Relaxed structures: P63/mmc MoTe2(0001) on Pa-3 SrN2O6(111)

9 cells of MoTe2(0001) on 1 of SrN2O6(111), with [2-1-10] along [10-1]; the film is strained by +2.2% and +2.2% in the plane and −1.4% along its normal. The learned potential PET-MAD placed the film on the substrate, for up to three pairs of terminations. DFT then relaxed up to 6 Å on each side of the interface, with the rest of the substrate held and the rest of the film rigid, and the same atoms of each slab alone.

The interface (36 Mo, 40 N, 120 O, 20 Sr and 72 Te atoms), relaxed in r2SCAN+rVV10:
288
Lattice="10.8668 0 0 -5.4334 9.411 0 0 0 64" pbc="T T F"
O -0.435 4.435 7.448
O 1.803 6.835 7.449
O 3.215 0.15 7.485
O 9.084 2.728 7.485
O 3.958 6.554 7.498
O -1.39 7.548 7.457
N -1.194 3.676 8.048
N -1.676 8.588 8.049
N 2.841 6.573 8.055
O 4.313 3.709 9.248
N 10.862 0.001 9.287
O 0.133 1.245 9.28
O 5.485 1.887 9.27
N 5.423 3.137 9.262
O -1.384 3.849 9.297
O 6.475 3.813 9.286
O 2.78 6.302 9.301
O -4.432 8.673 9.305
O -1.418 8.677 9.295
O 4.282 8.912 9.298
Sr 0.001 6.27 9.371
Sr 2.748 1.503 9.616
Sr 8.182 1.635 9.624
Sr 5.358 6.277 9.625
O 1.436 3.828 9.825
O -2.846 6.251 9.826
O 1.385 8.742 9.823
N 1.74 4.094 11.007
N -2.757 5.862 11.008
N 1.01 8.867 11.007
O 6.731 0.505 11.64
O 2.517 3.327 11.64
O 1.282 5.104 11.571
O -1.647 5.758 11.562
O 0.363 7.965 11.572
O 7.064 5.58 11.652
O 1.636 0.548 11.902
O 3.798 0.615 11.873
O 9.589 1.15 11.903
O 8.439 2.986 11.877
O 4.064 5.812 11.879
O 5.077 7.727 11.908
N 2.731 0.372 12.481
N 9.182 2.183 12.478
N 4.389 6.857 12.481
O -1.352 2.412 13.659
O 4.021 7.034 13.659
O -2.668 9.376 13.659
O 4.319 2.55 13.854
O 6.499 2.466 13.854
N 5.433 3.137 13.853
O 5.482 4.396 13.854
Sr 0 0 14
Sr 5.433 0 14
Sr -2.717 4.705 14
Sr 2.717 4.705 14
O -0.048 5.015 14.147
N 0 6.274 14.148
O -1.066 6.945 14.147
O 1.114 6.861 14.147
O 8.102 0.035 14.341
O 1.413 2.377 14.341
O 6.786 6.999 14.341
N 1.026 2.545 15.528
N -3.743 7.25 15.528
N 2.717 9.027 15.528
O 0.299 1.678 16.082
O -4.129 8.313 16.082
O 3.831 8.831 16.082
O 1.364 3.58 16.161
O -3.015 6.439 16.161
O 1.651 8.803 16.161
O -1.651 3.745 16.276
O 3.015 6.109 16.276
O -1.364 8.968 16.276
O 5.135 1.459 16.355
O 7.036 3.717 16.355
O 4.129 4.235 16.355
N 4.407 0.592 16.909
N 8.15 3.521 16.909
N 3.743 5.298 16.909
O 4.021 0.76 18.096
O 8.198 3.102 18.096
O 4.081 5.549 18.096
O 1.066 5.603 18.29
O -1.114 5.687 18.29
N 0 6.274 18.289
O 0.048 7.532 18.29
Sr 0 3.137 18.437
Sr 5.433 3.137 18.437
Sr -2.717 7.843 18.437
Sr 2.717 7.843 18.437
N 0 0 18.584
O 1.114 0.587 18.583
O 9.801 0.671 18.583
O 5.385 8.152 18.583
O 6.786 0.725 18.778
O 2.668 3.172 18.778
O 6.846 5.514 18.778
N 7.124 0.976 19.965
N 2.717 2.753 19.965
N 6.46 5.682 19.965
O 6.737 2.039 20.518
O 3.831 2.557 20.518
O 5.732 4.815 20.518
O 7.851 0.165 20.597
O 1.651 2.529 20.597
O 6.798 6.717 20.597
O -1.364 2.694 20.713
O 3.783 6.882 20.713
O -2.418 9.245 20.713
O -0.299 4.596 20.792
O 1.603 6.854 20.792
O -1.304 7.372 20.792
N -1.026 3.729 21.345
N 2.717 6.658 21.345
N -1.691 8.435 21.345
O -1.413 3.897 22.532
O 2.765 6.239 22.532
O -1.352 8.686 22.532
N 0 0 22.726
O 0.048 1.259 22.727
O -4.368 8.74 22.727
O 4.319 8.823 22.727
Sr 2.717 1.569 22.873
Sr 8.15 1.569 22.873
Sr 0 6.274 22.873
Sr 5.433 6.274 22.873
O 5.385 1.878 23.02
N 5.433 3.137 23.021
O 6.548 3.724 23.02
O 4.368 3.808 23.02
O 1.352 3.862 23.214
O -2.765 6.309 23.214
O 1.413 8.651 23.214
N 1.698 4.092 24.392
N -2.726 5.896 24.393
N 1.048 8.832 24.394
O 6.809 0.466 24.995
O 2.445 3.289 24.993
O 1.297 5.13 24.971
O -1.626 5.727 24.975
O 7.073 5.651 24.994
O 0.352 7.965 24.973
O 1.724 0.497 25.223
O 3.879 0.75 25.203
O 9.588 1.232 25.23
O 8.299 2.971 25.209
O 4.152 5.697 25.205
O 5.025 7.683 25.23
N 2.827 0.419 25.81
N 9.109 2.224 25.821
N 4.405 6.769 25.818
O 2.887 0.016 26.989
O 9.434 2.471 27
O 4.038 6.915 27
Sr 0.023 0.001 27.301
Sr 5.549 0.004 27.267
Sr 2.693 4.613 27.256
Sr -2.755 4.785 27.266
O 1.373 2.374 27.445
O 2.721 9.388 27.447
O -4.033 7.053 27.46
O 4.396 2.468 27.632
O 6.561 2.547 27.648
N 5.455 3.135 27.644
O 5.406 4.386 27.633
O -0.108 5.026 27.623
N 0.02 6.271 27.625
O 1.163 6.784 27.62
O -0.996 7.004 27.613
N 1.16 2.506 28.699
N -3.783 7.187 28.706
N 2.716 9.13 28.698
O -4.036 8.269 29.25
O 0.365 1.746 29.264
O 1.77 3.404 29.316
O -3.297 6.215 29.321
O 3.78 8.829 29.254
O 1.633 9.196 29.319
Te 1.913 1.057 32.12
Te 5.512 1.061 32.118
Te 9.132 1.078 32.121
Te 0.068 4.21 32.129
Te 3.708 4.202 32.117
Te 7.331 4.193 32.118
Te -1.709 7.342 32.126
Te 1.893 7.314 32.129
Te 5.504 7.32 32.122
Mo 0.084 0.015 33.868
Mo 3.711 0.016 33.895
Mo 7.329 0.011 33.875
Mo -1.731 3.155 33.895
Mo 1.893 3.153 33.874
Mo 5.517 3.152 33.882
Mo -3.535 6.291 33.874
Mo 0.084 6.289 33.905
Mo 3.705 6.282 33.896
Te 1.889 1.062 35.646
Te 9.142 1.054 35.646
Te 5.522 7.339 35.646
Te 5.526 1.062 35.651
Te 0.087 4.191 35.659
Te 3.703 4.189 35.651
Te 7.323 4.205 35.651
Te -1.734 7.336 35.66
Te 1.899 7.34 35.66
Te 0.099 0.018 39.128
Te 3.721 0.018 39.128
Te 7.343 0.018 39.128
Te -1.712 3.155 39.128
Te 1.91 3.155 39.128
Te 5.532 3.155 39.128
Te -3.524 6.292 39.128
Te 0.099 6.292 39.128
Te 3.721 6.292 39.128
Mo 1.91 1.063 40.901
Mo 5.532 1.063 40.901
Mo 9.154 1.063 40.901
Mo 0.098 4.2 40.901
Mo 3.721 4.2 40.901
Mo 7.343 4.2 40.901
Mo -1.713 7.337 40.901
Mo 1.91 7.337 40.901
Mo 5.532 7.337 40.901
Te 0.098 0.017 42.673
Te 3.72 0.017 42.673
Te 7.343 0.017 42.673
Te -1.713 3.154 42.673
Te 1.909 3.154 42.673
Te 5.532 3.154 42.673
Te -3.524 6.291 42.673
Te 0.098 6.291 42.673
Te 3.721 6.291 42.673
Te 1.912 1.067 46.155
Te 5.534 1.067 46.155
Te 9.157 1.067 46.155
Te 0.101 4.204 46.155
Te 3.723 4.204 46.155
Te 7.346 4.204 46.155
Te -1.71 7.341 46.155
Te 1.912 7.341 46.155
Te 5.534 7.341 46.155
Mo 0.101 0.021 47.928
Mo 3.723 0.021 47.928
Mo 7.345 0.021 47.928
Mo -1.71 3.158 47.928
Mo 1.912 3.158 47.928
Mo 5.534 3.158 47.928
Mo -3.521 6.295 47.928
Mo 0.101 6.295 47.928
Mo 3.723 6.295 47.928
Te 1.912 1.066 49.7
Te 5.534 1.066 49.7
Te 9.156 1.066 49.7
Te 0.1 4.203 49.7
Te 3.723 4.203 49.7
Te 7.345 4.203 49.7
Te -1.711 7.34 49.7
Te 1.912 7.34 49.7
Te 5.534 7.34 49.7
Te 0.095 0.019 53.074
Te 3.717 0.019 53.074
Te 7.339 0.019 53.074
Te -1.716 3.156 53.074
Te 1.906 3.156 53.074
Te 5.528 3.156 53.074
Te -3.527 6.293 53.074
Te 0.095 6.293 53.074
Te 3.717 6.293 53.074
Mo 1.907 1.068 54.841
Mo 5.529 1.068 54.841
Mo 9.151 1.068 54.841
Mo 0.096 4.205 54.841
Mo 3.718 4.205 54.841
Mo 7.34 4.205 54.841
Mo -1.715 7.342 54.841
Mo 1.907 7.342 54.841
Mo 5.529 7.342 54.841
Te 0.098 0.02 56.609
Te 3.72 0.02 56.609
Te 7.342 0.02 56.609
Te -1.714 3.157 56.609
Te 1.909 3.157 56.609
Te 5.531 3.157 56.609
Te -3.525 6.294 56.609
Te 0.098 6.294 56.609
Te 3.72 6.294 56.609

The strained slab of P63/mmc MoTe2(0001) alone (36 Mo and 72 Te atoms), relaxed in r2SCAN+rVV10:
108
Lattice="10.8668 0 0 -5.4334 9.411 0 0 0 38.4" pbc="T T F"
Te 1.949 1.049 7
Te 5.572 1.048 7.001
Te 9.194 1.049 7
Te 0.138 4.186 7
Te 3.76 4.186 7
Te 7.383 4.186 7
Te -1.673 7.322 7
Te 1.948 7.323 7
Te 5.572 7.323 7
Mo 0.138 0.004 8.769
Mo 3.76 0.004 8.769
Mo 7.382 0.004 8.769
Mo -1.673 3.141 8.769
Mo 1.949 3.141 8.769
Mo 5.572 3.141 8.769
Mo -3.484 6.279 8.769
Mo 0.138 6.278 8.769
Mo 3.76 6.278 8.768
Te 1.95 1.05 10.538
Te 5.572 1.05 10.538
Te 9.194 1.05 10.538
Te 0.139 4.187 10.538
Te 3.761 4.187 10.537
Te 7.384 4.187 10.538
Te -1.673 7.324 10.538
Te 1.95 7.323 10.537
Te 5.571 7.324 10.537
Te 0.133 0.005 13.92
Te 3.755 0.005 13.92
Te 7.378 0.005 13.92
Te -1.678 3.142 13.92
Te 1.944 3.142 13.92
Te 5.566 3.142 13.92
Te -3.489 6.279 13.92
Te 0.133 6.279 13.92
Te 3.755 6.279 13.92
Mo 1.944 1.051 15.693
Mo 5.566 1.051 15.693
Mo 9.188 1.051 15.693
Mo 0.133 4.188 15.693
Mo 3.755 4.188 15.693
Mo 7.377 4.188 15.693
Mo -1.678 7.325 15.693
Mo 1.944 7.325 15.693
Mo 5.566 7.325 15.693
Te 0.133 0.005 17.465
Te 3.755 0.005 17.465
Te 7.377 0.005 17.465
Te -1.679 3.142 17.465
Te 1.944 3.142 17.465
Te 5.566 3.142 17.465
Te -3.49 6.279 17.465
Te 0.133 6.279 17.465
Te 3.755 6.279 17.465
Te 1.946 1.054 20.947
Te 5.569 1.054 20.947
Te 9.191 1.054 20.947
Te 0.135 4.191 20.947
Te 3.758 4.191 20.947
Te 7.38 4.191 20.947
Te -1.676 7.328 20.947
Te 1.946 7.328 20.947
Te 5.569 7.328 20.947
Mo 0.135 0.008 22.72
Mo 3.757 0.008 22.72
Mo 7.38 0.008 22.72
Mo -1.676 3.145 22.72
Mo 1.946 3.145 22.72
Mo 5.569 3.145 22.72
Mo -3.487 6.282 22.72
Mo 0.135 6.282 22.72
Mo 3.757 6.282 22.72
Te 1.946 1.053 24.492
Te 5.568 1.053 24.492
Te 9.191 1.053 24.492
Te 0.135 4.19 24.492
Te 3.757 4.19 24.492
Te 7.379 4.19 24.492
Te -1.676 7.327 24.492
Te 1.946 7.327 24.492
Te 5.568 7.327 24.492
Te 0.129 0.006 27.866
Te 3.751 0.006 27.866
Te 7.374 0.006 27.866
Te -1.682 3.143 27.866
Te 1.94 3.143 27.866
Te 5.563 3.143 27.866
Te -3.493 6.28 27.866
Te 0.129 6.28 27.866
Te 3.751 6.28 27.866
Mo 1.941 1.055 29.633
Mo 5.563 1.055 29.633
Mo 9.186 1.055 29.633
Mo 0.13 4.192 29.633
Mo 3.752 4.192 29.633
Mo 7.375 4.192 29.633
Mo -1.681 7.329 29.633
Mo 1.941 7.329 29.633
Mo 5.563 7.329 29.633
Te 0.132 0.008 31.4
Te 3.754 0.008 31.4
Te 7.377 0.008 31.4
Te -1.679 3.145 31.4
Te 1.943 3.145 31.4
Te 5.565 3.145 31.4
Te -3.49 6.282 31.4
Te 0.132 6.282 31.4
Te 3.754 6.282 31.4
